Relaxed structures: amorphous SiO2/HfO2 with an oxide layer of 75% Cs and 25% Gd

Each slab has the added oxide between SiO2 below and HfO2 above. Learned potentials melted, quenched and relaxed it. DFT then relaxed only its middle, for up to 12 steps.

A slab (Cs6Gd2Hf24O102Si24), relaxed in r2SCAN:
158
Lattice="10.5 0 0 0 10.5 0 0 0 30" pbc="T T F"
O 8.869 8.301 5.233
O 10.175 5.834 5.354
O 0.759 0.532 5.49
O 0.396 3.266 5.536
O 6.502 7.397 5.48
O 6.655 10.052 5.483
O 6.299 2.237 5.619
O 8.28 4 5.634
O 0.887 8.255 5.795
Si 10.03 7.358 5.921
Si 7.415 8.677 5.877
Si 9.808 4.388 6.028
O 5.803 4.938 6.032
Si 6.811 3.659 6.226
Si 0.844 1.93 6.341
Si 6.358 0.833 6.464
Si 0.954 9.727 6.476
Si 6.037 6.415 6.675
O 2.39 1.992 6.904
O 2.43 9.941 7.144
O 4.859 0.7 7.18
O 4.779 7.23 7.317
O 7.738 0.859 7.363
O 10.222 1.77 7.54
O 9.678 7.114 7.484
O 7.6 8.695 7.519
O 10.159 9.803 7.498
Si 3.263 0.778 7.614
O 9.866 4.404 7.643
O 6.827 3.411 7.822
O 7.197 6.24 7.834
Si 9.21 0.554 8.01
Si 8.287 7.394 8.252
O 2.878 5.903 8.384
O 4.265 3.652 8.641
Si 3.914 7.117 8.66
O 1.472 3.785 9.045
Si 5.834 3.385 9.071
Si 0.029 4.567 9.098
O 3.118 0.873 9.227
Si 2.938 4.461 9.161
O 3.111 8.363 9.265
O 8.891 0.434 9.596
O 0.403 6.042 9.651
O 5.796 1.951 9.781
O 8.694 7.529 9.809
O 4.893 6.597 9.904
O 6.667 4.305 10.123
O 9.368 4.217 10.152
Si 10.144 7.161 10.548
O 0.756 8.344 10.478
Si 2.354 8.339 10.724
Si 2.825 0.812 10.827
O 3.261 4.695 10.753
Si 8.029 3.91 10.969
Si 8.358 0.748 11.124
Si 4.145 5.972 11.227
O 8.274 2.356 11.303
O 1.562 1.538 11.421
Si 5.678 1.614 11.364
O 2.655 9.755 11.405
O 6.755 0.39 11.484
O 4.181 1.148 11.648
O 3.067 7.156 11.63
O 9.769 6.82 12.062
O 9.195 10.468 12.203
O 5.811 2.886 12.364
O 7.701 4.699 12.353
O 5.13 5.526 12.421
Cs 7.02 8.072 12.452
Gd 0.748 0.015 12.952
Si 6.219 4.344 13.027
O 0.932 8.381 13.319
Si 10.405 7.164 13.613
Cs 2.416 3.508 13.783
O 0.573 5.887 14.272
O 9.069 7.724 14.457
O 6.213 4.336 14.579
O 1.377 0.858 14.777
Cs 3.127 7.442 14.835
Cs 9.418 4.301 16.063
O 0.698 8.481 16.321
Hf 8.999 8.551 16.279
Cs 5.564 1.698 16.378
O 9.292 10.456 16.373
O 3.207 3.385 16.594
Gd 0.858 0.268 16.766
Cs 5.671 5.658 16.996
O 7.167 8.629 17.103
O 9.498 7.034 17.616
Hf 1.075 7.459 17.97
O 3.002 7.087 18.15
O 4.649 9.947 18.227
Hf 2.546 3.438 18.334
O 1.082 1.917 18.388
O 1.085 5.033 18.472
O 1.075 9.379 18.723
Hf 6.421 9.119 18.944
O 7.808 5.133 18.977
O 3.977 4.717 19.262
O 3.85 2.045 19.372
O 5.666 7.428 19.448
Hf 8.73 6.873 19.466
O 8.178 8.672 19.761
Hf 3.955 0.068 19.918
Hf 3.834 6.849 19.929
O 0.282 7.247 19.887
O 6.321 2.743 20.169
Hf 0.569 1.804 20.356
O 9.7 3.262 20.392
Hf 0.708 4.976 20.419
O 2.955 8.624 20.459
O 1.919 3.36 20.556
Hf 7.724 4.028 20.594
O 5.746 10.342 20.626
Hf 4.594 3.496 20.705
Hf 0.94 9.098 20.68
O 10.009 0.158 20.836
O 2.14 0.443 20.94
O 9.303 5.639 21.019
O 2.405 5.872 21.032
O 5.931 5.084 21.074
O 0.705 1.891 22.575
O 4.208 1.886 22.574
O 7.713 1.89 22.579
O 0.709 7.141 22.587
O 4.211 7.136 22.584
O 7.716 7.139 22.583
O 0.712 4.614 22.783
O 4.208 4.61 22.773
O 7.713 4.613 22.778
O 0.712 9.861 22.775
O 4.213 9.859 22.769
O 7.717 9.862 22.773
Hf 2.463 0.476 23.055
Hf 5.965 0.477 23.058
Hf 9.464 0.481 23.061
Hf 2.461 5.728 23.07
Hf 5.961 5.727 23.064
Hf 9.463 5.73 23.071
Hf 0.71 3.139 24.165
Hf 4.209 3.139 24.16
Hf 7.711 3.141 24.165
Hf 0.713 8.395 24.17
Hf 4.214 8.393 24.165
Hf 7.715 8.393 24.165
O 2.458 1.845 24.526
O 5.96 1.846 24.531
O 9.461 1.848 24.535
O 2.463 7.1 24.541
O 5.966 7.097 24.535
O 9.462 7.1 24.545
O 2.462 4.287 24.598
O 5.957 4.287 24.588
O 9.46 4.29 24.597
O 2.466 9.542 24.588
O 5.964 9.539 24.586
O 9.464 9.544 24.593

A slab (Cs6Gd2Hf24O102Si24), relaxed in r2SCAN:
158
Lattice="10.5 0 0 0 10.5 0 0 0 30" pbc="T T F"
O 4.819 0.511 5.28
O 2.461 5.691 5.444
O 5.513 8.206 5.432
O 1.726 8.403 5.547
O 7.354 10.024 5.548
O 10.147 10.12 5.52
O 2.208 0.648 5.608
O 3.628 3.132 5.634
O 5.112 5.533 5.621
O 7.657 6.452 5.585
O 10.402 6.494 5.814
Si 5.764 9.775 5.875
Si 3.611 1.467 5.957
Si 3.704 4.766 6.047
Si 6.106 6.777 6.024
Si 1.202 9.896 6.027
Si 1.471 6.856 6.082
Si 8.765 9.824 6.365
Si 8.962 6.721 6.556
O 8.879 8.307 6.961
O 5.441 9.821 7.482
O 8.666 0.412 7.554
O 3.866 1.414 7.557
O 6.324 6.992 7.629
O 1.096 9.805 7.631
O 8.414 3.063 7.702
O 3.632 4.993 7.667
O 1.766 6.825 7.691
O 8.94 5.704 7.835
Si 5.03 0.634 8.374
O 6.371 1.542 8.424
Si 7.987 1.631 8.351
Si 3.048 6.274 8.512
Si 8.961 4.293 8.632
O 4.09 7.516 8.71
O 0.04 3.918 8.993
Si 5.63 6.937 9.096
Si 0.785 10.239 9.196
O 0.795 1.331 9.377
O 5.71 5.419 9.724
O 8.669 1.678 9.808
O 9.789 9.816 9.764
O 4.546 0.91 9.92
O 8.167 4.575 9.996
O 2.745 5.654 9.968
Si 0.55 2.79 10.102
Cs 10.148 6.97 10.219
O 6.406 7.801 10.2
O 1.767 9.381 10.182
O 2.083 3.179 10.316
O 7.234 10.172 10.425
Si 8.732 0.274 10.58
O 6.406 2.845 10.64
Si 6.664 4.476 10.706
Si 4.992 2.106 10.995
Si 2.872 4.38 10.99
O 4.252 3.566 11.227
Si 6.797 8.888 11.329
O 10.293 2.942 11.499
Si 1.849 8.995 11.799
O 2.102 7.425 12.027
O 8.179 8.482 12.14
O 9.038 0.421 12.151
O 6.97 4.942 12.198
O 5.538 9.22 12.255
O 4.916 1.309 12.393
O 2.421 4.896 12.435
O 0.363 9.211 12.429
O 2.98 9.951 12.44
Gd 9.075 4.262 12.779
O 0.039 5.89 12.917
Si 9.318 9.47 12.927
Si 4.511 10.308 12.986
Si 1.63 6.21 13.117
Cs 0.913 1.494 14.331
O 9.182 9.531 14.468
O 4.624 10.309 14.539
Cs 4.911 4.651 14.619
O 2.159 6.469 14.565
O 8.869 3.486 14.734
Cs 7.206 0.517 15.676
Cs 9.379 7.015 15.922
Cs 3.502 8.287 16.223
Hf 8.927 3.473 16.724
O 10.006 1.841 16.917
O 7.126 4.65 16.931
O 10.44 4.561 17.223
Gd 0.941 1.241 18.514
O 7.837 2.725 18.544
O 5.107 6.694 18.503
O 5.186 3.061 18.59
O 2.182 3.276 18.607
O 2.315 6.685 18.638
O 10.208 9.818 18.596
O 2.31 9.888 18.576
O 5.051 10.141 18.616
Hf 6.307 4.974 18.725
O 7.575 6.797 18.711
O 10.321 6.766 18.716
O 7.491 10.096 18.711
Hf 1.068 5.029 18.808
Hf 6.194 1.337 19.105
Hf 6.231 8.402 19.122
Hf 0.953 8.366 19.193
O 9.956 1.442 20.132
Hf 3.59 3.136 20.098
O 10.01 4.653 20.067
Hf 8.921 10.102 20.147
O 4.737 4.87 20.236
Hf 3.682 6.577 20.155
Hf 8.908 6.604 20.173
Hf 3.577 10.155 20.152
Hf 8.799 3.049 20.27
O 4.757 8.358 20.446
O 4.748 1.385 20.453
O 7.487 4.829 20.494
O 2.278 1.328 20.553
O 2.236 4.92 20.623
O 10.008 8.357 20.627
O 7.448 1.356 20.699
O 2.269 8.377 20.697
O 7.503 8.38 20.682
O 3.391 3.104 22.282
O 8.643 3.105 22.3
O 3.386 6.603 22.282
O 8.638 6.608 22.3
O 3.392 10.117 22.284
O 8.647 10.114 22.301
O 0.861 3.104 22.487
O 6.117 3.107 22.493
O 0.858 6.603 22.483
O 6.113 6.608 22.486
O 0.864 10.106 22.488
O 6.118 10.109 22.492
Hf 1.978 1.357 22.769
Hf 7.233 1.358 22.786
Hf 1.974 4.854 22.766
Hf 7.228 4.857 22.782
Hf 1.973 8.355 22.765
Hf 7.228 8.358 22.783
Hf 4.638 3.106 23.873
Hf 9.895 3.102 23.883
Hf 4.636 6.606 23.871
Hf 9.892 6.603 23.882
Hf 4.64 10.11 23.871
Hf 9.897 10.105 23.883
O 3.347 1.361 24.244
O 3.344 4.858 24.239
O 3.344 8.358 24.234
O 0.544 1.354 24.303
O 5.787 1.357 24.305
O 8.601 1.357 24.262
O 0.54 4.853 24.301
O 5.783 4.859 24.3
O 8.597 4.856 24.256
O 0.54 8.351 24.299
O 5.783 8.357 24.302
O 8.598 8.357 24.257

A slab (Cs6Gd2Hf24O102Si24), relaxed in r2SCAN:
158
Lattice="10.5 0 0 0 10.5 0 0 0 30" pbc="T T F"
O 3.032 5.545 5.187
O 1.016 7.548 5.221
O 3.666 2.724 5.263
O 10.329 9.98 5.412
O 8.821 7.913 5.488
O 4.324 0.111 5.648
O 6.169 8.656 5.612
O 1.853 0.997 5.795
O 3.54 8.05 5.849
O 9.912 2.078 5.908
O 6.963 6.157 5.852
Si 2.386 6.914 5.869
Si 10.304 8.427 5.89
Si 3.625 4.202 5.953
Si 3.38 1.358 6.115
Si 0.332 0.782 6.23
Si 7.364 7.682 6.155
Si 4.714 9.126 6.193
O 7.902 3.769 6.34
O 5.187 4.408 6.321
O 10.488 4.592 6.632
Si 6.7 4.818 6.698
Si 9.413 3.357 6.776
O 2.556 3.998 7.176
O 1.871 6.428 7.352
O 10.494 8.426 7.52
Si 1.29 4.928 7.588
O 3.558 1.579 7.722
O 0.295 0.471 7.834
O 7.48 7.823 7.755
O 4.841 9.188 7.794
O 9.469 2.91 8.336
O 6.757 5.049 8.309
Si 10.331 9.633 8.61
O 4.723 3.605 8.936
Si 4.254 2.024 9.12
O 0.943 4.481 9.109
O 8.794 9.693 9.113
O 5.365 0.831 9.236
Si 7.753 8.448 9.187
Si 5.083 9.726 9.31
Si 6.125 4.207 9.521
Si 10.158 3.607 9.681
O 0.772 9.168 9.813
O 6.419 9 9.883
O 8.348 7.191 9.968
O 7.036 2.987 10.1
O 3.878 9.383 10.32
O 3.56 2.133 10.607
O 0 2.328 10.592
O 9.475 4.863 10.574
O 5.928 5.235 10.757
Si 9.071 6.373 11.119
Si 0.528 8.905 11.389
Si 7.087 2.329 11.608
Cs 2.912 5.303 11.599
O 10.24 7.428 11.638
O 8.39 1.437 11.823
O 5.809 1.391 11.91
Si 10.045 1.444 11.95
Si 3.525 9.291 11.948
O 10.281 10.257 11.917
O 1.976 8.692 12.046
Si 4.205 1.773 12.141
Si 6.573 5.237 12.278
O 7.968 6.121 12.297
O 3.446 0.353 12.484
O 7.057 3.662 12.594
O 4.442 8.409 12.839
O 0.158 2.116 13.215
O 4.186 2.937 13.262
O 5.392 5.512 13.32
Cs 6.993 9.378 13.574
Cs 9.804 4.513 14.745
Hf 5.63 3.838 14.763
Cs 3.018 6.99 15.2
O 6.228 2.017 15.26
O 7.118 4.966 15.273
Cs 10.314 0.294 15.457
Cs 3.609 0.613 15.619
O 7.567 10.474 16.231
O 8.546 2.51 16.431
Si 7.247 1.499 16.475
O 4.863 4.274 16.508
O 1.71 8.947 16.592
Gd 6.31 6.228 16.839
O 5.086 8.021 16.945
O 6.54 1.928 17.997
O 7.815 7.081 18.171
O 0.259 2.278 18.431
O 3.29 2.403 18.414
Gd 8.767 3.446 18.366
Hf 1.598 9.064 18.446
O 3.438 10.243 18.448
O 6.755 4.734 18.466
O 0.07 4.858 18.463
O 10.24 10.13 18.488
Hf 5.047 3.518 18.649
O 3.392 4.893 18.581
Hf 4.944 8.869 18.69
O 6.875 9.691 18.801
Hf 1.688 3.591 18.987
O 0.155 7.689 18.977
Hf 8.749 8.75 19.022
O 3.033 7.791 19.172
O 5.406 7.23 19.774
Hf 6.842 0.874 19.95
O 8.544 1.998 19.946
Hf 3.391 1.032 20.035
Hf 10.411 1.014 19.997
Hf 7.073 6.099 20.016
Hf 10.287 6.085 20.038
Hf 3.611 6.146 20.07
O 5.19 2.143 20.158
O 8.681 4.821 20.441
O 1.634 10.218 20.408
O 1.709 2.297 20.492
O 5.196 4.808 20.466
O 1.665 5.158 20.494
O 8.609 7.389 20.501
O 5.059 10.137 20.512
O 8.703 10.114 20.551
O 3.42 0.824 22.134
O 6.923 0.818 22.143
O 10.413 0.822 22.139
O 3.419 6.069 22.136
O 6.915 6.068 22.139
O 10.41 6.069 22.14
O 3.417 3.547 22.329
O 6.914 3.54 22.328
O 10.414 3.545 22.328
O 3.422 8.799 22.319
O 6.924 8.794 22.331
O 10.418 8.797 22.331
Hf 1.664 4.665 22.621
Hf 5.168 4.665 22.623
Hf 8.663 4.664 22.621
Hf 1.671 9.916 22.617
Hf 5.174 9.916 22.617
Hf 8.671 9.917 22.628
Hf 3.418 2.082 23.718
Hf 6.916 2.08 23.724
Hf 10.416 2.08 23.72
Hf 3.418 7.334 23.713
Hf 6.917 7.329 23.721
Hf 10.415 7.331 23.72
O 1.672 0.792 24.085
O 5.168 0.793 24.087
O 8.671 0.791 24.1
O 1.665 3.233 24.148
O 8.664 3.232 24.149
O 1.665 6.044 24.085
O 5.168 6.043 24.091
O 8.665 6.04 24.091
O 1.671 8.483 24.142
O 5.166 8.484 24.143
O 5.166 3.234 24.152
O 8.668 8.482 24.156

A slab (Cs6Gd2Hf24O102Si24), relaxed in r2SCAN:
158
Lattice="10.5 0 0 0 10.5 0 0 0 30" pbc="T T F"
O 9.19 0.723 5.173
O 6.332 1.3 5.153
O 3.861 0.31 5.316
O 1.359 10.039 5.399
O 3.289 8.157 5.58
O 3.444 5.372 5.732
Si 7.74 1.018 5.927
Si 10.483 0.13 6.045
Si 4.929 1.329 6.007
Si 2.856 9.693 5.962
O 4.402 2.863 6.087
Si 3.821 6.833 6.359
O 5.456 6.79 6.376
O 7.414 4.981 6.646
O 1.947 3.514 6.732
Si 3.469 4.04 6.682
O 8.003 7.577 6.742
O 7.447 10.14 6.709
O 0.426 1.409 6.915
O 7.867 2.301 6.914
O 9.841 3.925 6.88
O 9.927 9.384 6.918
Si 6.879 6.454 7.071
Si 0.567 2.962 7.306
Si 8.284 3.799 7.342
Si 8.409 9.022 7.347
O 5.157 0.792 7.54
O 3.045 9.826 7.592
O 3.082 6.84 7.837
O 3.98 4.497 8.187
O 5.314 8.679 8.36
Si 4.472 10.071 8.366
O 6.716 6.516 8.69
O 0.556 2.949 8.924
O 8.104 3.951 8.933
O 8.279 9.181 8.939
Si 3.481 5.819 9.044
Si 5.768 7.556 9.453
O 4.234 10.443 9.885
O 4.509 6.691 9.975
O 2.375 5.416 10.159
Si 0.196 2.977 10.495
Si 7.914 4.179 10.523
Si 7.971 9.011 10.496
O 6.511 8.317 10.686
O 1.008 9.26 10.937
O 7.101 2.77 10.984
O 9.533 3.99 10.955
O 7.952 0.004 11.13
O 10.193 1.521 11.056
O 7.358 5.439 11.245
O 9.085 8.175 11.339
O 1.505 3.355 11.417
Gd 3.054 9.582 11.413
Si 2.445 4.678 11.615
Si 9.086 0.787 11.97
O 3.955 4.268 12.029
Si 10.441 8.806 12.005
Si 6.815 2.323 12.495
O 3.229 7.781 12.651
O 9.882 10.148 12.844
O 5.76 1.143 12.908
O 1.805 5.546 12.863
O 8.305 1.784 13.016
O 3.236 0.36 13.124
O 0.533 7.787 13.118
O 6.272 3.6 13.347
Si 2.024 7.104 13.433
Si 4.682 4.076 13.502
Cs 9.18 5.302 13.549
Cs 6.078 7.413 13.63
Si 4.397 1.155 13.833
O 3.958 2.706 14.106
Cs 0.937 1.88 14.237
O 4.562 5.255 14.507
O 2.133 7.221 15.053
O 4.734 0.577 15.354
Cs 9.723 9.49 15.965
O 2.366 10.071 15.996
O 8.894 6.532 16.09
Cs 6.7 2.81 16.33
Cs 2.372 4.6 16.28
Si 3.638 0.39 16.592
O 9.673 2.034 16.558
Hf 2.902 8.156 16.658
O 4.507 7.001 16.896
O 3.384 1.819 17.315
O 4.157 9.711 17.622
Hf 8.892 6.297 17.905
O 1.701 7.79 18.104
Hf 9.873 2.448 18.337
O 10.011 4.557 18.316
O 7.255 5.077 18.327
Hf 5.587 6.37 18.402
O 7.145 7.625 18.503
O 9.633 8.121 18.544
O 7.869 0.119 18.945
O 1.406 3.084 18.862
O 4.253 4.563 18.934
Hf 3.396 2.604 19.21
O 7.94 2.649 19.164
O 10.472 0.803 19.344
O 5.108 1.333 19.39
O 4.343 7.336 19.656
Hf 8.084 8.908 19.706
Hf 0.703 7.689 19.875
Gd 4.206 9.641 19.852
Hf 0.699 4.562 20.146
O 2.724 0.973 20.226
Hf 6.832 1.29 20.226
Hf 7.652 4.419 20.23
O 9.849 6.162 20.178
O 1.999 6.125 20.269
O 6.062 5.696 20.546
Hf 3.994 5.597 20.695
Hf 1.008 0.344 20.829
O 2.122 9.023 20.754
O 6.299 9.582 20.75
O 6.251 3.183 20.926
O 9.585 3.577 20.903
O 2.703 3.77 20.91
O 9.82 9.049 20.889
O 0.825 1.98 22.476
O 4.322 1.981 22.478
O 7.824 1.98 22.477
O 0.826 7.231 22.481
O 4.322 7.23 22.482
O 7.821 7.232 22.481
O 0.822 4.502 22.669
O 4.323 4.503 22.674
O 7.823 4.503 22.672
O 0.823 9.752 22.672
O 4.326 9.755 22.671
O 7.822 9.752 22.675
Hf 2.572 3.384 22.962
Hf 6.073 3.385 22.962
Hf 9.573 3.384 22.962
Hf 2.574 8.635 22.965
Hf 6.072 8.633 22.968
Hf 9.573 8.634 22.966
Hf 0.824 0.719 24.058
Hf 4.324 0.719 24.059
Hf 7.824 0.718 24.061
Hf 0.824 5.968 24.06
Hf 4.322 5.968 24.063
Hf 7.823 5.968 24.061
O 2.572 2.008 24.434
O 6.074 2.003 24.429
O 9.573 2.004 24.431
O 2.573 7.259 24.437
O 6.07 7.254 24.437
O 9.573 7.255 24.435
O 2.57 4.817 24.489
O 6.074 4.813 24.491
O 9.573 4.815 24.489
O 2.574 10.069 24.488
O 6.072 10.062 24.496
O 9.574 10.065 24.492

A slab (Cs6Gd2Hf24O102Si24), relaxed in r2SCAN:
158
Lattice="10.5 0 0 0 10.5 0 0 0 30" pbc="T T F"
O 3.067 4.83 5.138
O 4.667 7.1 5.207
O 5.625 4.54 5.258
O 2.52 8.545 5.333
O 5.421 1.825 5.519
O 1.335 2.779 5.548
O 0.708 10.421 5.591
Si 4.436 5.567 5.652
O 0.04 7.7 5.668
O 4.965 9.688 5.651
O 9.241 5.176 5.779
Si 4.02 8.399 5.943
O 3.071 0.876 6.04
O 7.597 3.036 6.017
Si 5.995 3.208 6.123
Si 1.106 8.886 6.051
Si 1.522 1.25 6.154
Si 2.011 4.146 6.18
Si 4.64 0.647 6.285
Si 10.241 6.297 6.446
O 1.077 5.396 6.634
Si 8.636 4.002 6.748
O 4.352 5.691 7.273
O 9.753 3.099 7.489
O 2.792 3.655 7.534
O 5.402 3.393 7.647
O 3.855 8.33 7.572
O 1.115 1.322 7.699
O 1.316 8.785 7.678
O 5.012 0.699 7.869
O 7.817 4.798 7.904
O 9.558 6.74 7.865
Si 4.153 4.334 8.132
Si 10.461 2.067 8.507
Si 2.661 8.774 8.595
Si 8.626 5.834 8.834
O 2.915 10.302 8.957
O 9.354 0.956 9.054
Si 4.049 0.877 9.176
O 3.199 2.224 9.426
O 7.697 6.792 9.711
O 4.105 4.473 9.755
O 9.691 5.015 9.751
O 0.421 2.741 9.859
O 2.47 8.153 10.085
O 8.265 9.407 10.303
O 0.384 9.67 10.276
Si 9.495 10.465 10.34
Si 2.998 3.462 10.503
O 4.778 0.659 10.65
Si 0.109 4.091 10.786
O 1.757 4.449 10.823
Cs 7.284 2.965 10.915
Si 7.919 7.899 10.898
Si 1.637 9.13 11.138
O 9.44 0.814 11.747
O 6.546 8.026 11.672
O 2.43 10.46 11.671
O 9.18 7.423 11.826
Si 3.68 0.975 11.919
O 3.375 2.602 11.859
O 9.815 3.885 12.105
O 1.154 8.252 12.39
Gd 6.128 9.777 12.867
Si 10.179 7.897 13.07
Si 9.207 0.458 13.342
O 4.396 0.571 13.264
O 9.548 9.379 13.489
O 7.604 0.728 13.614
Cs 7.403 5.626 13.802
O 10.297 6.945 14.305
O 6.252 8.503 14.497
O 9.806 1.264 14.614
Cs 2.827 0.696 15.807
Hf 8.05 1.445 15.768
O 7.481 3.305 15.784
Si 6.93 8.583 15.938
Cs 2.782 5.841 16.029
O 5.952 1.348 16.349
O 5.447 5.085 16.303
O 7.738 9.954 16.291
O 7.742 7.265 16.351
Cs 9.724 4.867 16.66
Cs 10.336 8.693 16.802
Hf 5.909 3.385 17.091
O 5.694 8.711 17.052
O 3.766 3.103 17.294
O 8.63 1.611 17.693
Gd 6.116 6.542 17.792
Hf 6.019 0.065 17.899
Si 2.724 3.048 18.532
O 6.993 4.521 18.515
O 1.823 1.678 18.579
O 1.652 4.277 18.62
O 4.116 6.441 18.709
O 4.274 10.266 18.738
O 6.004 1.963 18.878
O 7.434 10.151 19.343
O 0.431 6.614 19.517
O 0.544 9.708 19.486
Hf 8.305 1.705 19.655
O 7.417 6.975 19.657
O 10.116 2.842 19.91
O 3.609 3.099 19.92
Hf 0.77 1.037 20.153
Hf 0.636 4.796 20.317
Hf 7.487 5.076 20.43
Hf 3.981 6.588 20.564
Hf 3.96 9.752 20.594
Hf 5.277 2.508 20.676
O 7.218 3.04 20.69
Hf 0.568 8.175 20.706
O 2.68 8.197 20.727
Hf 7.436 8.681 20.718
O 5.358 8.257 20.772
O 9.338 0.664 21.032
O 9.318 5.322 21.129
O 5.646 5.44 21.134
O 2.408 0.534 21.164
O 5.516 0.606 21.16
O 2.305 5.55 21.173
O 9.217 8.191 21.25
O 0.543 4.3 22.77
O 4.04 4.298 22.771
O 7.54 4.299 22.77
O 4.04 9.549 22.769
O 7.542 9.55 22.767
O 0.542 9.55 22.768
O 0.543 1.577 22.963
O 4.042 1.576 22.964
O 7.541 1.576 22.962
O 0.543 6.827 22.963
O 4.042 6.825 22.966
O 7.543 6.826 22.962
Hf 2.292 0.464 23.253
Hf 5.791 0.463 23.252
Hf 9.292 0.464 23.251
Hf 2.291 5.712 23.255
Hf 5.792 5.712 23.255
Hf 9.293 5.713 23.254
Hf 0.543 3.048 24.352
Hf 4.042 3.048 24.354
Hf 7.542 3.048 24.353
Hf 0.542 8.3 24.353
Hf 4.043 8.299 24.354
Hf 7.543 8.299 24.35
O 2.289 4.343 24.73
O 5.792 4.344 24.729
O 9.292 4.342 24.726
O 2.29 9.594 24.727
O 5.793 9.594 24.726
O 9.29 9.593 24.724
O 2.293 1.901 24.777
O 5.792 1.903 24.777
O 9.291 1.901 24.776
O 2.292 7.152 24.779
O 5.793 7.154 24.776
O 9.292 7.152 24.778

A slab (Cs6Gd2Hf24O102Si24), relaxed in r2SCAN:
158
Lattice="10.5 0 0 0 10.5 0 0 0 30" pbc="T T F"
O 4.816 9.271 5.134
O 5.303 1.534 5.26
O 7.318 10.379 5.345
O 2.946 6.941 5.357
O 1.127 8.597 5.448
O 5.71 4.229 5.561
Si 5.718 0.02 5.707
O 1.994 0.681 5.777
O 5.503 6.865 5.842
Si 4.252 7.87 5.85
O 0.053 6.23 5.924
Si 1.434 7.113 6.043
Si 5.011 2.874 6.142
O 3.381 3.003 6.108
O 7.854 5.862 6.06
O 9.991 10.393 6.051
O 0.699 2.908 6.217
O 8.59 2.023 6.335
Si 6.28 5.552 6.348
Si 1.025 9.971 6.276
Si 8.499 0.38 6.357
Si 2.096 2.129 6.533
Si 9.253 5.872 6.892
Si 9.8 2.844 7.064
O 5.594 0.103 7.331
O 3.852 8.416 7.316
O 9.397 4.352 7.431
O 5.571 2.79 7.687
O 1.685 7.072 7.662
O 1.512 9.627 7.806
O 8.112 10.235 7.8
O 6.005 5.307 7.949
O 2.183 1.842 8.138
O 9.069 6.907 8.155
Si 2.499 8.381 8.198
O 10.091 1.973 8.401
Si 6.66 10.375 8.512
Si 5.738 3.947 8.825
Si 0.988 1.882 9.229
O 9.662 9.137 9.484
O 6.162 9.152 9.456
O 6.834 1.109 9.578
O 4.365 3.948 9.707
Si 9.164 7.589 9.651
O 2.698 8.37 9.758
O 6.949 3.873 9.924
O 0.988 0.494 10.03
O 1.325 3.032 10.284
O 7.749 7.573 10.41
Si 10.213 10.183 10.573
O 10.332 6.992 10.681
Cs 3.921 0.855 10.757
O 3.998 6.246 10.813
O 9.097 0.791 11.002
Si 7.479 0.857 11.062
Si 4.126 4.691 11.146
Si 3.387 7.713 11.061
Si 6.434 8.512 11.098
O 4.639 8.642 11.406
Si 6.898 3.715 11.549
O 6.925 10.011 11.729
O 0.253 9.362 11.845
O 6.946 2.134 11.918
Si 1.557 3.161 11.916
O 2.851 4.205 11.976
O 5.479 4.367 12.028
Si 0.462 7.735 12.027
O 2.128 7.574 12.115
O 0.222 3.947 12.391
O 8.126 4.386 12.387
O 6.554 7.628 12.502
O 1.925 1.876 12.741
Si 9.432 3.787 13.347
O 10.185 7.4 13.365
Gd 8.097 6.508 13.539
O 9.213 2.402 14.102
Cs 4.408 7.662 14.425
O 9.49 4.913 14.507
Cs 0.436 0.174 14.573
O 6.715 6.127 15.136
Cs 3.186 3.255 15.386
Cs 6.596 0.09 16.149
Gd 9.476 3.356 16.239
O 0.818 2.51 17.084
Hf 6.787 6.112 17.057
O 8.01 7.639 17.21
O 4.612 1.848 17.283
O 8.243 1.969 17.29
O 4.895 6.953 17.277
O 7.966 4.565 17.355
Cs 0.753 7.427 17.481
O 5.986 4.064 18.844
O 9.907 4.104 18.828
O 3.019 8.84 18.821
O 9.575 9.51 18.771
Hf 7.96 3.008 18.882
O 6.165 9.286 18.899
Hf 4.632 2.5 19.019
Hf 0.839 2.621 19.016
O 2.761 3.502 19.038
Hf 4.696 7.8 19.034
Hf 8.064 8.262 19.107
O 6.575 6.73 19.381
O 1.338 0.808 19.737
O 6.571 1.68 19.681
O 9.472 1.802 19.82
O 1.244 6.073 19.983
O 9.121 6.89 19.995
O 4.191 0.898 20.2
O 4.218 6.239 20.226
Hf 2.706 9.977 20.4
Hf 9.958 10.46 20.41
Hf 2.704 4.914 20.522
Hf 6.064 5.145 20.51
Hf 9.965 5.248 20.488
Hf 6.046 10.472 20.513
O 7.948 4.225 20.823
O 7.967 9.508 20.901
O 0.992 3.732 21.019
O 4.538 3.814 21.031
O 4.557 9 20.996
O 0.966 9.157 21.043
O 2.748 5.088 22.619
O 6.243 5.084 22.622
O 9.743 5.084 22.622
O 2.745 10.338 22.611
O 6.241 10.334 22.613
O 9.746 10.333 22.617
O 2.74 2.561 22.814
O 6.242 2.56 22.813
O 9.746 2.557 22.812
O 2.741 7.812 22.817
O 6.244 7.807 22.812
O 9.743 7.808 22.808
Hf 0.993 3.672 23.106
Hf 4.492 3.674 23.107
Hf 7.995 3.674 23.104
Hf 0.992 8.924 23.098
Hf 4.494 8.922 23.099
Hf 7.992 8.923 23.098
Hf 2.742 1.085 24.199
Hf 6.241 1.087 24.197
Hf 9.743 1.087 24.2
Hf 2.743 6.338 24.203
Hf 6.244 6.336 24.203
Hf 9.743 6.34 24.201
O 0.991 2.232 24.632
O 4.489 2.232 24.627
O 7.995 2.234 24.624
O 0.999 5.044 24.575
O 4.493 5.041 24.581
O 7.995 5.044 24.577
O 0.989 7.485 24.626
O 4.494 7.481 24.625
O 7.994 7.485 24.625
O 1 10.292 24.571
O 4.495 10.292 24.571
O 7.986 10.295 24.569
